Relaxed structures from a DFT study of a free-standing (001) film of 2 cation layers cut from monoclinic (P21/c) HfO2; with 2 H2O taken up on each face per 26 Å² cell

They can include metastable forms, forms that only their symmetry keeps from distorting, and reference structures, such as a clean host or a free molecule. Many lattices were held, and may come from another functional. Learned potentials proposed many of the starting structures, and made any amorphous part.

A film (8 H, 4 Hf and 12 O atoms), relaxed in r2SCAN+rVV10:
24
Lattice="5.0868 0 0 0 5.1829 0 0 0 21" pbc="T T F"
O 2.199 1.146 7.012
H 4.232 3.921 7.021
H 1.231 1.262 7.118
H 2.603 2.034 7.072
O 3.796 3.7 7.85
O 4.638 1.154 8.15
H 0.549 5.066 8.421
O 1.184 4.339 8.685
Hf 3.032 0.225 8.972
Hf 0.028 2.705 9.39
O 1.818 1.756 9.648
O 3.569 3.904 10.344
O 4.047 1.212 10.656
O 0.712 3.36 11.352
Hf 2.501 2.41 11.61
Hf 4.585 4.891 12.028
O 1.346 0.777 12.315
H 1.981 0.05 12.579
O 2.979 3.962 12.85
O 3.821 1.416 13.15
H 5.013 3.082 13.928
H 1.299 3.853 13.882
H 3.385 1.195 13.979
O 0.331 3.969 13.988

A film (8 H, 4 Hf and 12 O atoms), relaxed in r2SCAN+rVV10:
24
Lattice="5.0868 0 0 0 5.1829 0 0 0 21" pbc="T T F"
O 2.209 1.187 7.004
H 4.237 3.957 7.009
H 1.242 1.306 7.109
H 2.616 2.073 7.067
O 3.801 3.736 7.837
O 4.644 1.195 8.147
H 0.562 5.108 8.4
O 1.194 4.375 8.658
Hf 3.044 0.251 8.967
Hf 0.024 2.76 9.378
O 1.82 1.783 9.642
O 3.597 3.964 10.349
O 4.065 1.268 10.646
O 0.749 3.429 11.32
Hf 2.463 2.35 11.596
Hf 4.716 4.993 12
O 1.353 0.819 12.278
H 2.295 4.771 12.66
O 2.935 4.019 12.874
O 3.842 1.484 13.165
H 3.349 1.21 13.945
H 4.883 3.035 13.854
H 1.173 3.779 13.996
O 0.212 3.919 13.978

A film (8 H, 4 Hf and 12 O atoms), relaxed in r2SCAN+rVV10:
24
Lattice="5.0868 0 0 0 5.1829 0 0 0 22.3" pbc="T T F"
H 2.519 0.943 6.994
O 2.03 0.907 7.818
H 0.3 1.027 8.146
H 3.432 3.148 8.099
H 1.068 4.322 8.343
O 4.024 3.79 8.509
O 4.624 1.228 8.739
O 1.407 4.046 9.205
Hf 2.998 0.226 9.555
Hf 0.04 2.775 10.106
O 1.697 1.566 10.447
O 3.572 3.92 11.052
O 4.057 1.256 11.248
O 0.846 3.61 11.853
Hf 2.503 2.401 12.194
Hf 4.631 4.949 12.745
O 1.135 1.13 13.095
O 3.005 3.948 13.561
O 3.605 1.386 13.791
H 1.474 0.853 13.958
H 4.197 2.028 14.201
H 2.243 4.148 14.154
O 0.512 4.268 14.482
H 0.023 4.232 15.306
